Relaxed surfaces of Sc5As2S (Pnma)

Miller indices refer to the conventional cell with roughly a = 10.7 Å, b = 8.0 Å, c = 7.1 Å. A slab's termination, or an adsorbate's site, needn't be the most stable one. Unless it was free, the lattice is the bulk crystal's, which may come from another functional.

A (011) slab (16 As, 8 S and 40 Sc atoms), relaxed in RPBE:
64
Lattice="10.797 0 0 0 10.8417 0 0 0 24.7713" pbc="T T F"
As 1.588 1.906 7.492
As 6.986 3.515 7.492
Sc 9.647 2.293 7.748
Sc 4.248 3.128 7.748
S 3.575 5.563 7.934
S 8.974 10.699 7.934
Sc 3.478 0.034 8.084
Sc 8.876 5.387 8.084
Sc 6.593 0.807 8.282
Sc 1.194 4.614 8.282
Sc 5.973 6.051 8.845
Sc 0.575 10.212 8.845
As 10.655 7.258 9.236
Sc 2.707 7.603 9.201
Sc 8.105 8.659 9.201
As 5.256 9.005 9.236
As 4.408 1.83 10.127
As 9.807 3.59 10.127
Sc 1.574 2.247 10.312
Sc 6.972 3.174 10.312
Sc 9.048 0.742 10.508
Sc 3.649 4.679 10.508
Sc 8.48 6.146 11.07
Sc 3.082 10.116 11.07
Sc 0.786 5.423 11.204
Sc 6.184 10.84 11.204
S 0.638 0.133 11.392
S 6.036 5.288 11.392
Sc 5.589 7.708 11.753
Sc 0.19 8.555 11.753
As 2.737 7.29 11.932
As 8.135 8.972 11.932
As 7.493 1.869 12.839
As 2.094 3.551 12.839
Sc 4.641 2.287 13.019
Sc 10.039 3.134 13.019
S 9.592 5.553 13.38
S 4.193 10.709 13.38
Sc 9.444 0.002 13.568
Sc 4.045 5.419 13.568
Sc 1.749 0.725 13.701
Sc 7.148 4.695 13.701
Sc 1.181 6.163 14.263
Sc 6.58 10.1 14.263
Sc 8.656 7.668 14.459
Sc 3.257 8.595 14.459
As 5.821 7.251 14.644
As 0.423 9.011 14.644
As 10.372 1.837 15.535
As 4.973 3.584 15.535
Sc 7.522 2.182 15.57
Sc 2.124 3.238 15.57
Sc 4.256 0.63 15.927
Sc 9.655 4.791 15.927
Sc 3.637 6.228 16.489
Sc 9.035 10.035 16.489
Sc 6.752 5.455 16.688
Sc 1.353 10.808 16.688
S 6.654 0.142 16.837
S 1.255 5.278 16.837
Sc 0.582 7.714 17.023
Sc 5.981 8.549 17.023
As 8.642 7.326 17.279
As 3.243 8.936 17.279

A (011) slab with H added as an adsorbate (16 As, 1 H, 8 S and 40 Sc atoms), relaxed in RPBE with the first 42 atoms held:
65
Lattice="10.797 0 0 0 10.8417 0 0 0 24.7713" pbc="T T F"
As 1.588 1.906 6.242
As 6.986 3.515 6.242
Sc 9.647 2.293 6.498
Sc 4.248 3.128 6.498
S 3.575 5.563 6.684
S 8.974 10.699 6.684
Sc 3.478 0.034 6.834
Sc 8.876 5.387 6.834
Sc 6.593 0.807 7.032
Sc 1.194 4.614 7.032
Sc 5.973 6.051 7.595
Sc 0.575 10.212 7.595
As 10.655 7.258 7.986
Sc 2.707 7.603 7.951
Sc 8.105 8.659 7.951
As 5.256 9.005 7.986
As 4.408 1.83 8.877
As 9.807 3.59 8.877
Sc 1.574 2.247 9.062
Sc 6.972 3.174 9.062
Sc 9.048 0.742 9.258
Sc 3.649 4.679 9.258
Sc 8.48 6.146 9.82
Sc 3.082 10.116 9.82
Sc 0.786 5.423 9.954
Sc 6.184 10.84 9.954
S 0.638 0.133 10.142
S 6.036 5.288 10.142
Sc 5.589 7.708 10.503
Sc 0.19 8.555 10.503
As 2.737 7.29 10.682
As 8.135 8.972 10.682
As 7.493 1.869 11.589
As 2.094 3.551 11.589
Sc 4.641 2.287 11.769
Sc 10.039 3.134 11.769
S 9.592 5.553 12.13
S 4.193 10.709 12.13
Sc 9.444 0.002 12.318
Sc 4.045 5.419 12.318
Sc 1.749 0.725 12.451
Sc 7.148 4.695 12.451
Sc 1.18 6.161 13.021
Sc 6.579 10.094 13.008
Sc 8.647 7.661 13.215
Sc 3.263 8.594 13.199
As 5.819 7.248 13.391
As 0.425 8.99 13.363
As 10.358 1.833 14.286
Sc 7.52 2.175 14.319
Sc 2.111 3.232 14.338
As 4.966 3.578 14.281
Sc 4.258 0.631 14.67
Sc 9.647 4.799 14.681
Sc 3.614 6.238 15.241
Sc 9.02 10.023 15.27
Sc 6.731 5.439 15.432
Sc 1.344 10.778 15.374
S 6.655 0.131 15.584
S 1.243 5.286 15.598
Sc 0.558 7.745 15.773
Sc 5.989 8.539 15.769
As 8.615 7.292 16.024
As 3.252 8.944 16.017
H 10.734 9.704 16.401

A (011) slab with OH added as an adsorbate (16 As, 1 H, 1 O, 8 S and 40 Sc atoms), relaxed in RPBE with the first 42 atoms held:
66
Lattice="10.797 0 0 0 10.8417 0 0 0 24.7713" pbc="T T F"
As 1.588 1.906 6.242
As 6.986 3.515 6.242
Sc 9.647 2.293 6.498
Sc 4.248 3.128 6.498
S 3.575 5.563 6.684
S 8.974 10.699 6.684
Sc 3.478 0.034 6.834
Sc 8.876 5.387 6.834
Sc 6.593 0.807 7.032
Sc 1.194 4.614 7.032
Sc 5.973 6.051 7.595
Sc 0.575 10.212 7.595
As 10.655 7.258 7.986
Sc 2.707 7.603 7.951
Sc 8.105 8.659 7.951
As 5.256 9.005 7.986
As 4.408 1.83 8.877
As 9.807 3.59 8.877
Sc 1.574 2.247 9.062
Sc 6.972 3.174 9.062
Sc 9.048 0.742 9.258
Sc 3.649 4.679 9.258
Sc 8.48 6.146 9.82
Sc 3.082 10.116 9.82
Sc 0.786 5.423 9.954
Sc 6.184 10.84 9.954
S 0.638 0.133 10.142
S 6.036 5.288 10.142
Sc 5.589 7.708 10.503
Sc 0.19 8.555 10.503
As 2.737 7.29 10.682
As 8.135 8.972 10.682
As 7.493 1.869 11.589
As 2.094 3.551 11.589
Sc 4.641 2.287 11.769
Sc 10.039 3.134 11.769
S 9.592 5.553 12.13
S 4.193 10.709 12.13
Sc 9.444 0.002 12.318
Sc 4.045 5.419 12.318
Sc 1.749 0.725 12.451
Sc 7.148 4.695 12.451
Sc 1.189 6.169 13
Sc 6.579 10.098 13.011
Sc 8.66 7.667 13.212
Sc 3.261 8.593 13.21
As 5.824 7.247 13.404
As 0.427 9.003 13.388
As 10.42 1.808 14.237
Sc 2.127 3.234 14.319
As 4.978 3.578 14.262
Sc 7.56 2.25 14.407
Sc 4.262 0.633 14.679
Sc 9.632 4.755 14.712
Sc 3.642 6.228 15.248
Sc 9.036 10.032 15.232
Sc 6.782 5.386 15.439
Sc 1.364 10.802 15.438
S 6.657 0.137 15.573
S 1.24 5.274 15.571
Sc 0.574 7.709 15.769
Sc 5.988 8.534 15.79
O 8.115 3.748 16.029
As 8.641 7.358 16.03
As 3.247 8.932 16.031
H 8.358 3.471 16.929

A (011) slab with S5Sc5 beyond the crystal's formula (30 As, 20 S and 80 Sc atoms), relaxed in r2SCAN:
130
Lattice="10.7179 0 0 0 21.3222 0 0 0 27.4187" pbc="T T F"
S 1.036 0.062 7.676
S 4.223 5.098 7.722
Sc 3.169 0.271 8.938
As 1.889 13.827 8.94
As 3.565 19.004 8.905
Sc 2.321 6.052 9.029
As 3.485 8.598 8.96
Sc 2.298 16.493 9.139
S 5.545 1.119 9.194
S 10.574 6.572 9.246
Sc 3.09 11.264 9.18
S 10.61 17.168 9.347
Sc 5.336 6.639 9.382
S 5.504 11.89 9.405
Sc 0.054 1.36 9.473
Sc 4.666 3.472 9.505
Sc 0.007 11.989 9.503
Sc 5.42 17.213 9.484
Sc 0.785 19.536 9.48
Sc 0.797 8.94 9.683
Sc 4.57 14.22 9.74
Sc 9.96 4.262 10.241
Sc 6.024 9.536 10.226
Sc 6.029 20.113 10.199
Sc 10.093 14.835 10.272
Sc 7.523 2.041 10.504
Sc 8.553 7.421 10.537
As 7.162 4.892 10.577
Sc 7.529 12.742 10.646
Sc 8.591 18.048 10.588
As 8.929 20.879 10.585
As 8.892 10.245 10.67
As 7.22 15.536 10.708
As 1.859 0.39 11.377
As 3.526 5.741 11.418
As 1.816 11.066 11.533
As 3.565 16.362 11.514
Sc 2.174 3.216 11.564
Sc 3.152 19.165 11.627
Sc 4.609 1.125 11.726
Sc 3.138 8.54 11.699
Sc 2.224 13.851 11.727
Sc 0.723 6.498 11.807
Sc 0.749 17.126 11.883
Sc 4.641 11.795 11.955
Sc 9.993 1.747 12.354
Sc 5.329 3.939 12.421
Sc 6.087 7.004 12.424
Sc 6.1 17.701 12.436
Sc 10.016 12.379 12.476
Sc 0.016 19.978 12.477
Sc 10.714 9.305 12.572
Sc 5.379 14.635 12.63
S 0.127 4.158 12.693
S 5.269 9.406 12.692
S 5.229 20.118 12.699
S 0.138 14.797 12.788
Sc 8.448 4.587 13.058
Sc 7.622 20.574 13.05
As 7.202 2.065 13.203
Sc 7.619 9.907 13.173
Sc 8.471 15.225 13.197
As 8.861 7.397 13.256
As 8.885 18.069 13.292
As 7.228 12.72 13.363
As 3.489 2.713 14.056
As 1.833 18.686 14.126
Sc 2.247 0.208 14.222
Sc 3.099 5.526 14.245
As 1.857 8.037 14.162
As 3.516 13.368 14.216
Sc 2.27 10.846 14.361
Sc 3.096 16.181 14.369
S 10.58 0.636 14.63
S 5.449 6.028 14.727
S 10.591 11.275 14.726
S 5.489 16.638 14.72
Sc 5.339 0.798 14.788
Sc 0.004 6.128 14.847
Sc 0.702 3.055 14.942
Sc 10.702 16.777 14.942
Sc 4.631 8.429 14.995
Sc 5.389 11.495 14.997
Sc 4.618 19.055 14.982
Sc 0.725 13.686 15.065
Sc 6.077 3.638 15.463
Sc 9.968 19.629 15.535
Sc 9.995 8.935 15.612
Sc 8.493 1.582 15.692
Sc 7.58 6.893 15.72
Sc 6.109 14.309 15.693
Sc 7.566 17.591 15.792
As 8.902 4.367 15.886
Sc 8.543 12.217 15.854
As 7.153 20.394 15.905
As 7.192 9.692 16
As 8.859 15.043 16.042
As 1.826 5.189 16.749
As 3.498 21.219 16.71
Sc 3.189 2.691 16.773
As 3.556 10.542 16.842
As 1.789 15.876 16.834
Sc 2.127 18.708 16.83
Sc 2.164 8.012 16.882
Sc 3.195 13.393 16.914
Sc 0.625 0.598 17.147
Sc 4.694 5.897 17.193
Sc 0.758 11.171 17.178
Sc 4.689 16.643 17.22
Sc 6.148 1.213 17.679
Sc 9.921 6.494 17.735
Sc 10.711 3.444 17.916
Sc 6.052 11.961 17.914
Sc 10.664 14.073 17.946
Sc 9.933 17.219 17.939
Sc 5.298 19.542 17.934
S 5.214 3.543 18.013
Sc 5.382 8.795 18.036
S 0.108 19.587 18.072
Sc 7.628 4.169 18.238
S 0.143 8.861 18.172
S 5.173 14.314 18.225
Sc 8.42 20.263 18.28
Sc 8.397 9.381 18.389
As 8.829 1.606 18.479
As 7.233 6.835 18.458
Sc 7.549 15.162 18.481
As 7.153 17.751 18.514
S 6.495 10.335 19.696
S 9.682 15.371 19.743

A (011) slab with S6Sc10 beyond the crystal's formula (28 As, 20 S and 80 Sc atoms), relaxed in r2SCAN:
128
Lattice="10.6611 0 0 0 21.4357 0 0 0 27.4187" pbc="T T F"
S 0.086 11.967 7.753
S 5.418 14.871 7.756
As 7.437 1.873 8.899
As 2.114 3.456 8.893
Sc 4.747 2.261 9.127
Sc 10.081 3.073 9.114
Sc 5.362 12.776 9.071
Sc 0.003 14.038 9.098
S 4.181 10.517 9.227
S 9.406 5.477 9.32
S 9.494 16.295 9.281
Sc 9.295 0.014 9.446
Sc 3.973 5.317 9.446
Sc 9.173 10.997 9.435
Sc 3.822 15.813 9.439
S 4.072 21.302 9.375
Sc 1.791 11.349 9.514
Sc 7.095 15.473 9.551
Sc 1.709 0.783 9.679
Sc 7.046 4.55 9.658
Sc 1.117 5.987 10.207
Sc 6.427 9.922 10.334
Sc 6.439 20.786 10.25
Sc 1.082 16.887 10.38
Sc 8.589 7.529 10.549
As 5.738 7.124 10.618
Sc 3.23 8.549 10.557
As 0.386 8.954 10.551
As 5.712 17.859 10.609
Sc 8.547 18.244 10.628
Sc 3.245 19.268 10.612
As 0.4 19.664 10.672
As 10.242 12.615 11.42
As 4.922 14.188 11.393
As 10.244 1.825 11.484
As 4.911 3.528 11.493
Sc 7.404 12.896 11.577
Sc 2.07 13.918 11.592
Sc 7.442 2.212 11.682
Sc 2.112 3.134 11.673
Sc 4.16 11.454 11.751
Sc 9.494 15.335 11.8
Sc 4.167 0.733 11.905
Sc 9.488 4.632 11.855
Sc 3.587 6.069 12.401
Sc 8.91 10.011 12.366
Sc 3.557 16.779 12.366
Sc 8.897 20.734 12.403
Sc 1.343 10.74 12.462
Sc 6.672 16.069 12.523
Sc 1.333 0.011 12.6
Sc 6.658 5.338 12.559
S 1.175 5.223 12.741
S 6.506 0.126 12.768
S 6.459 10.876 12.822
S 1.127 15.939 12.855
Sc 0.716 7.63 13.032
Sc 6.07 8.446 13.098
Sc 6.047 19.157 13.127
As 3.234 8.864 13.248
Sc 0.736 18.37 13.189
As 8.586 7.204 13.25
As 8.562 17.93 13.327
As 3.255 19.594 13.328
As 2.634 12.56 14.091
As 7.988 14.224 14.091
As 2.655 1.854 14.17
As 7.964 3.514 14.168
Sc 5.153 13.783 14.23
Sc 10.48 2.272 14.321
Sc 10.503 12.996 14.291
Sc 5.173 3.088 14.387
S 4.762 16.214 14.564
S 10.091 21.277 14.597
S 4.714 5.495 14.678
S 10.045 10.592 14.651
Sc 4.556 10.707 14.818
Sc 9.892 5.38 14.859
Sc 9.878 16.085 14.896
Sc 2.302 4.649 15.018
Sc 7.653 11.419 15.016
Sc 4.546 21.414 14.957
Sc 7.64 0.706 15.052
Sc 2.332 15.375 15.053
Sc 1.722 9.985 15.514
Sc 7.062 6.086 15.564
Sc 7.056 16.819 15.619
Sc 3.777 7.584 15.746
Sc 9.108 8.506 15.737
Sc 1.729 20.7 15.667
Sc 3.819 18.236 15.827
Sc 9.146 19.258 15.842
As 0.978 7.19 15.926
As 6.306 8.893 15.935
As 0.967 17.966 16.025
As 6.308 19.538 15.999
As 5.489 12.489 16.747
As 0.151 3.594 16.801
Sc 2.644 12.885 16.807
Sc 8.003 13.91 16.79
As 0.177 14.295 16.809
As 5.503 1.764 16.868
Sc 2.659 2.169 16.862
Sc 7.961 3.189 16.869
Sc 4.807 15.266 17.039
Sc 10.123 0.796 17.084
Sc 4.772 4.731 17.212
Sc 10.111 11.367 17.169
Sc 4.18 9.935 17.739
Sc 9.504 6.167 17.761
Sc 9.455 16.681 17.868
Sc 4.098 20.805 17.905
Sc 1.916 5.401 17.973
Sc 7.255 10.704 17.973
S 1.817 10.852 18.044
Sc 2.067 16.341 17.979
Sc 7.377 21.156 17.984
S 7.144 5.241 18.099
S 7.056 15.858 18.137
S 1.708 0.2 18.191
Sc 6.469 7.645 18.305
Sc 1.142 8.457 18.292
Sc 5.886 18.116 18.321
Sc 0.527 19.377 18.348
As 3.775 7.262 18.526
As 9.113 8.844 18.52
S 0.471 17.282 19.662
S 5.803 20.187 19.666

A (011) slab (16 As, 8 S and 40 Sc atoms), relaxed in r2SCAN:
64
Lattice="10.6611 0 0 0 10.7179 0 0 0 24.6583" pbc="T T F"
As 1.589 1.881 7.504
As 6.919 3.478 7.504
Sc 9.554 2.275 7.731
Sc 4.223 3.084 7.731
S 3.553 5.491 7.938
S 8.883 10.586 7.938
Sc 3.454 0.019 8.059
Sc 8.785 5.34 8.059
Sc 6.526 0.796 8.265
Sc 1.196 4.563 8.265
Sc 5.92 5.995 8.819
Sc 0.59 10.082 8.819
As 10.535 7.175 9.23
Sc 2.692 7.516 9.177
Sc 8.022 8.561 9.177
As 5.204 8.902 9.23
As 4.374 1.812 10.1
As 9.704 3.547 10.1
Sc 1.575 2.219 10.28
Sc 6.905 3.14 10.28
Sc 8.959 0.732 10.479
Sc 3.629 4.627 10.479
Sc 8.405 6.079 11.037
Sc 3.074 9.997 11.037
Sc 6.13 0.002 11.156
Sc 0.799 5.357 11.156
S 0.662 0.12 11.321
S 5.992 5.239 11.321
Sc 5.526 7.615 11.709
Sc 0.196 8.462 11.709
As 2.712 7.212 11.882
As 8.042 8.865 11.882
As 7.391 1.853 12.777
As 2.061 3.506 12.777
Sc 4.576 2.256 12.949
Sc 9.907 3.103 12.949
S 9.441 5.479 13.337
S 4.11 10.598 13.337
Sc 3.973 5.361 13.502
Sc 9.304 10.716 13.502
Sc 1.698 0.721 13.621
Sc 7.029 4.638 13.621
Sc 1.143 6.091 14.179
Sc 6.474 9.986 14.179
Sc 8.528 7.578 14.378
Sc 3.197 8.499 14.378
As 5.729 7.171 14.559
As 0.399 8.906 14.559
As 10.229 1.816 15.429
As 4.898 3.543 15.429
Sc 7.411 2.157 15.481
Sc 2.08 3.202 15.481
Sc 4.182 0.636 15.839
Sc 9.513 4.723 15.839
Sc 3.577 6.155 16.393
Sc 8.907 9.922 16.393
Sc 6.648 5.378 16.599
Sc 1.318 10.699 16.599
S 6.55 0.132 16.72
S 1.22 5.227 16.72
Sc 0.549 7.634 16.927
Sc 5.879 8.443 16.927
As 8.514 7.24 17.154
As 3.183 8.837 17.154

A (011) slab with S3Sc5 beyond the crystal's formula (30 As, 18 S and 80 Sc atoms), relaxed in r2SCAN:
128
Lattice="10.7179 0 0 0 21.3222 0 0 0 27.4187" pbc="T T F"
S 4.24 0.336 7.727
As 1.884 9.079 8.912
As 3.484 14.298 8.861
Sc 2.33 1.291 9.026
As 3.487 3.836 8.958
Sc 2.274 11.751 9.126
Sc 3.169 16.893 9.062
S 10.579 1.796 9.242
Sc 3.088 6.503 9.165
S 5.555 17.711 9.235
S 10.595 12.447 9.331
Sc 5.343 1.882 9.39
S 5.5 7.137 9.386
Sc 0.127 17.934 9.438
Sc 0.01 7.236 9.483
Sc 5.372 12.503 9.459
Sc 4.66 20.052 9.537
Sc 0.793 14.829 9.618
Sc 0.798 4.175 9.676
Sc 4.567 9.479 9.706
Sc 6.023 4.782 10.231
Sc 6.022 15.377 10.218
Sc 10.09 10.092 10.253
Sc 9.997 20.796 10.264
Sc 8.563 2.657 10.538
Sc 7.544 18.617 10.539
As 7.17 0.129 10.595
Sc 7.524 7.995 10.624
Sc 8.579 13.31 10.575
As 8.958 16.146 10.58
As 8.894 5.489 10.66
As 7.191 10.795 10.665
As 3.529 0.971 11.416
As 1.854 16.941 11.437
As 1.814 6.308 11.517
As 3.55 11.615 11.494
Sc 3.16 14.421 11.638
Sc 2.189 19.761 11.582
Sc 3.141 3.78 11.697
Sc 2.22 9.099 11.695
Sc 0.725 1.741 11.797
Sc 4.617 17.69 11.766
Sc 4.633 7.045 11.928
Sc 0.738 12.385 11.864
Sc 10.035 18.31 12.349
Sc 6.094 2.26 12.417
Sc 10.012 7.637 12.438
Sc 6.09 12.952 12.41
Sc 0.014 15.219 12.522
Sc 5.341 20.516 12.461
Sc 10.713 4.55 12.568
Sc 5.364 9.887 12.602
S 5.264 4.666 12.714
S 5.232 15.363 12.739
S 0.164 20.738 12.749
S 0.15 10.052 12.786
Sc 8.465 10.467 13.144
Sc 7.634 15.816 13.056
Sc 8.463 21.137 13.06
Sc 7.63 5.148 13.166
As 7.21 18.621 13.228
As 8.865 2.632 13.261
As 7.214 7.963 13.336
As 8.874 13.302 13.278
As 1.844 13.909 14.141
As 3.504 19.248 14.083
As 1.853 3.257 14.158
As 3.507 8.59 14.19
Sc 3.088 0.741 14.253
Sc 2.253 16.744 14.274
Sc 2.255 6.074 14.359
Sc 3.084 11.395 14.363
S 10.568 17.159 14.633
S 5.454 1.223 14.705
S 10.554 6.473 14.67
S 5.486 11.848 14.68
Sc 5.354 17.325 14.816
Sc 0.005 1.339 14.85
Sc 10.704 11.992 14.897
Sc 4.624 3.629 15.002
Sc 5.377 6.695 14.957
Sc 4.628 14.259 15.008
Sc 0.705 19.575 14.98
Sc 0.683 8.902 15.07
Sc 6.084 20.167 15.491
Sc 9.992 4.148 15.622
Sc 9.98 14.826 15.554
Sc 7.576 2.109 15.722
Sc 6.101 9.521 15.652
Sc 8.497 18.112 15.724
Sc 8.528 7.45 15.837
Sc 7.558 12.79 15.781
As 7.168 15.596 15.925
As 8.904 20.903 15.902
As 7.189 4.918 16.002
As 8.864 10.27 15.982
As 1.824 0.4 16.758
As 3.548 5.76 16.824
As 1.76 11.066 16.839
Sc 2.139 13.902 16.844
As 3.527 16.416 16.754
Sc 3.194 19.216 16.795
Sc 2.155 3.232 16.88
Sc 3.174 8.594 16.88
Sc 4.695 1.107 17.188
Sc 0.721 6.415 17.155
Sc 4.695 11.835 17.2
Sc 0.628 17.119 17.165
Sc 9.92 1.714 17.742
Sc 6.151 17.732 17.713
Sc 9.925 12.382 17.801
Sc 6.058 7.159 17.882
Sc 10.707 19.976 17.936
Sc 5.375 4.007 18.029
Sc 10.591 9.277 17.98
Sc 5.346 14.708 17.959
S 5.218 20.074 18.033
S 0.123 14.764 18.087
S 0.139 4.093 18.177
S 5.163 9.501 18.183
Sc 8.444 15.46 18.293
Sc 7.63 20.708 18.254
Sc 8.387 4.598 18.393
Sc 7.549 10.318 18.357
As 7.231 2.053 18.461
As 8.834 18.132 18.507
As 7.234 12.913 18.557
S 6.478 5.553 19.691

A (011) slab with S4Sc10 beyond the crystal's formula (28 As, 18 S and 80 Sc atoms), relaxed in r2SCAN:
126
Lattice="10.6611 0 0 0 21.4357 0 0 0 27.4187" pbc="T T F"
S 10.192 14.879 7.749
As 1.545 1.883 8.888
As 6.881 3.466 8.889
Sc 9.515 2.267 9.12
Sc 4.187 3.083 9.115
Sc 10.13 12.779 9.061
Sc 4.661 13.972 9.145
S 8.91 10.543 9.225
S 3.513 5.49 9.319
S 3.603 16.296 9.27
Sc 3.403 0.021 9.438
Sc 8.741 5.326 9.448
Sc 3.265 11.019 9.439
S 8.838 21.302 9.353
Sc 1.222 15.459 9.541
Sc 8.637 15.842 9.453
Sc 6.481 11.393 9.611
Sc 6.477 0.789 9.671
Sc 1.154 4.56 9.652
Sc 5.882 5.996 10.212
Sc 0.546 20.796 10.24
Sc 0.533 9.949 10.335
Sc 5.845 16.87 10.373
As 10.503 7.135 10.62
Sc 2.69 7.535 10.565
Sc 7.991 8.565 10.56
As 5.142 8.959 10.558
As 10.479 17.848 10.599
Sc 2.653 18.239 10.628
Sc 8.006 19.267 10.594
As 5.165 19.66 10.661
As 9.687 14.183 11.391
As 4.35 1.827 11.48
As 9.68 3.533 11.486
As 4.365 12.589 11.455
Sc 1.522 12.898 11.564
Sc 6.829 13.924 11.614
Sc 1.55 2.217 11.669
Sc 6.879 3.139 11.669
Sc 8.918 11.455 11.751
Sc 3.608 15.323 11.802
Sc 8.927 0.732 11.88
Sc 3.594 4.635 11.854
Sc 8.355 6.076 12.402
Sc 3.012 10.037 12.359
Sc 8.321 16.782 12.369
Sc 2.999 20.74 12.385
Sc 6.112 10.735 12.503
Sc 0.779 16.063 12.518
Sc 6.102 0.009 12.59
Sc 0.763 5.345 12.555
S 5.944 5.225 12.744
S 0.603 0.144 12.77
S 0.556 10.9 12.84
S 5.892 15.951 12.86
Sc 5.483 7.634 13.041
Sc 0.179 8.457 13.093
Sc 0.157 19.164 13.097
Sc 5.499 18.381 13.186
As 2.692 7.204 13.261
As 8.007 8.862 13.258
As 2.665 17.93 13.327
As 8.023 19.589 13.311
As 7.41 12.564 14.108
As 2.107 14.224 14.092
As 7.426 1.856 14.161
As 2.08 3.514 14.158
Sc 9.934 13.772 14.233
Sc 4.593 2.261 14.326
Sc 4.615 12.989 14.322
Sc 9.95 3.084 14.378
S 4.17 10.574 14.649
S 9.541 16.203 14.559
S 4.216 21.254 14.578
S 9.49 5.493 14.675
Sc 9.331 10.709 14.829
Sc 4.009 5.373 14.863
Sc 3.993 16.09 14.901
Sc 9.321 21.419 14.915
Sc 7.078 4.642 15.017
Sc 1.773 11.413 15.034
Sc 7.112 15.372 15.05
Sc 1.761 0.681 15.059
Sc 6.506 9.986 15.538
Sc 1.178 6.083 15.565
Sc 1.165 16.83 15.616
Sc 3.222 8.501 15.749
Sc 6.515 20.698 15.668
Sc 8.555 7.579 15.75
Sc 8.604 18.229 15.805
As 5.754 7.185 15.932
As 0.422 8.89 15.939
Sc 3.25 19.255 15.855
As 5.746 17.971 16.027
As 0.407 19.565 15.963
As 4.93 3.582 16.799
As 10.268 12.494 16.757
Sc 7.427 12.886 16.825
Sc 2.119 13.915 16.79
As 4.954 14.306 16.82
As 10.291 1.759 16.861
Sc 7.442 2.153 16.859
Sc 2.082 3.183 16.854
Sc 9.589 15.284 17.045
Sc 4.239 0.769 17.083
Sc 9.551 4.721 17.206
Sc 4.226 11.358 17.179
Sc 8.956 9.929 17.748
Sc 3.619 6.158 17.766
Sc 8.952 20.76 17.808
Sc 3.55 16.695 17.878
Sc 6.692 5.392 17.97
Sc 1.369 10.697 17.981
Sc 6.796 16.312 17.965
Sc 1.507 21.134 17.98
S 1.26 5.228 18.1
S 6.595 10.852 18.066
S 1.169 15.858 18.149
S 6.524 0.175 18.194
Sc 0.585 7.634 18.304
Sc 5.919 8.451 18.299
Sc 0.111 18.181 18.274
Sc 5.303 19.375 18.357
As 8.552 7.252 18.529
As 3.227 8.835 18.53
S 5.241 17.274 19.67

A (011) slab with S8Sc12 beyond the crystal's formula (28 As, 22 S and 82 Sc atoms), relaxed in r2SCAN:
132
Lattice="10.6611 0 0 0 21.4357 0 0 0 27.4187" pbc="T T F"
S 0.098 12.039 7.727
S 5.42 14.932 7.747
S 0.298 21.261 7.651
Sc 0.274 18.865 8.32
As 7.427 1.834 8.948
As 2.094 3.408 8.905
Sc 5.292 12.827 9.041
Sc 0.059 14.149 9.044
Sc 4.749 2.232 9.15
Sc 10.032 3.053 9.106
S 4.178 10.524 9.197
S 9.574 16.482 9.174
S 9.398 5.449 9.303
Sc 3.771 15.956 9.35
Sc 9.201 11.024 9.389
Sc 3.958 5.274 9.453
Sc 1.793 11.372 9.486
Sc 7.131 15.559 9.495
S 4.089 21.283 9.462
Sc 9.256 21.345 9.486
Sc 1.728 0.679 9.585
Sc 7.036 4.515 9.677
Sc 1.112 5.943 10.204
Sc 6.43 9.921 10.27
Sc 6.426 20.736 10.281
Sc 8.592 7.505 10.529
Sc 3.229 8.545 10.531
As 0.391 8.955 10.512
Sc 1.146 16.839 10.504
As 5.732 7.111 10.607
As 5.688 17.872 10.63
Sc 8.525 18.299 10.648
Sc 3.167 19.203 10.591
As 0.38 19.58 10.886
As 4.914 14.231 11.343
As 10.266 12.618 11.362
As 10.237 1.762 11.462
As 4.9 3.505 11.515
Sc 7.411 12.915 11.511
Sc 2.09 13.919 11.563
Sc 7.425 2.196 11.722
Sc 2.104 3.111 11.673
Sc 4.169 11.471 11.718
Sc 9.476 15.323 11.706
Sc 9.481 4.6 11.839
Sc 4.172 0.719 11.957
Sc 8.928 10.007 12.311
Sc 3.577 6.056 12.392
Sc 1.351 10.746 12.43
Sc 3.558 16.75 12.367
Sc 6.704 16.083 12.508
Sc 8.891 20.715 12.517
Sc 1.317 0.007 12.635
Sc 6.658 5.337 12.568
S 1.166 5.198 12.747
S 6.482 10.858 12.716
S 6.502 0.096 12.799
S 1.093 15.879 12.904
Sc 0.723 7.62 12.995
Sc 6.075 8.445 13.076
As 8.589 7.208 13.234
As 3.24 8.864 13.229
Sc 6.023 19.126 13.189
Sc 0.756 18.332 13.291
As 3.251 19.597 13.344
As 8.545 17.945 13.386
As 8.005 14.208 14.033
As 2.638 12.556 14.075
Sc 5.133 13.822 14.128
As 2.649 1.854 14.189
As 7.961 3.51 14.184
Sc 10.527 13.028 14.23
Sc 10.475 2.273 14.342
Sc 5.166 3.097 14.424
S 4.796 16.275 14.515
S 10.048 10.622 14.62
S 4.723 5.52 14.672
S 10.069 21.296 14.703
Sc 4.572 10.71 14.783
Sc 9.892 5.381 14.851
Sc 7.659 11.439 14.901
Sc 9.846 16.071 14.911
Sc 2.312 4.662 15.027
Sc 4.538 21.407 14.989
Sc 7.622 0.711 15.108
Sc 2.331 15.403 15.051
Sc 1.717 9.999 15.462
Sc 7.069 6.118 15.579
Sc 3.785 7.607 15.746
Sc 9.125 8.522 15.697
Sc 7.074 16.83 15.713
Sc 1.72 20.683 15.701
As 0.989 7.213 15.903
Sc 3.799 18.234 15.856
Sc 9.139 19.239 15.908
As 6.313 8.955 15.957
As 0.975 17.923 16.075
As 6.284 19.536 16.057
As 5.509 12.574 16.533
As 0.157 3.607 16.812
Sc 2.722 12.951 16.827
Sc 8.026 13.855 16.771
As 0.201 14.282 16.789
As 5.498 1.763 16.906
Sc 2.66 2.173 16.888
Sc 7.958 3.213 16.89
Sc 4.743 15.315 16.914
Sc 10.12 0.797 17.149
Sc 10.124 11.418 17.138
Sc 4.777 4.774 17.215
Sc 9.514 6.203 17.742
Sc 4.161 10.039 17.833
Sc 7.294 10.809 17.933
Sc 9.419 16.594 17.923
Sc 4.096 20.781 17.933
Sc 1.931 5.444 17.965
S 1.8 10.87 17.957
Sc 7.349 21.13 18.03
S 7.152 5.269 18.115
Sc 2.118 16.198 18.069
S 1.711 0.194 18.222
S 6.976 15.671 18.244
Sc 6.518 7.664 18.312
Sc 1.14 8.486 18.269
Sc 5.83 18.005 18.375
Sc 0.597 19.326 18.378
As 3.795 7.31 18.514
As 9.123 8.884 18.471
Sc 5.615 13.289 19.098
S 0.469 17.221 19.672
S 5.791 20.115 19.692
S 5.591 10.893 19.768
